Relaxed point defects in Ca5Ga2 (C2/c)

Each is one defect in a periodic cell, named by the atoms that it adds and removes. Nearby atoms may have rearranged, and its site needn't be the most stable one. Unless it was free, the lattice is the bulk crystal's, which may come from another functional.

One interstitial O atom (Ca10Ga4O, net moment 1.7 μB), relaxed in r2SCAN with the lattice free:
15
Lattice="-0.1777 6.8782 0.0496 8.1071 10.0852 0.2198 17.145 20.0771 -7.1319" pbc="T T T"
Ga 18.728 28.891 -6.66
Ca 23.798 31.046 -6.361
Ca 21.401 27.445 -5.359
Ca 16.905 24.026 -5.191
Ca 12.26 20.504 -4.751
Ca 10.193 17.83 -3.976
Ga 14.842 22.105 -3.918
O 12.594 18.525 -3.472
Ga 10.346 14.944 -3.026
Ca 14.995 19.219 -2.967
Ca 12.928 16.546 -2.193
Ca 8.283 13.023 -1.753
Ca 3.786 9.605 -1.584
Ca 1.39 6.004 -0.583
Ga 6.459 8.159 -0.284
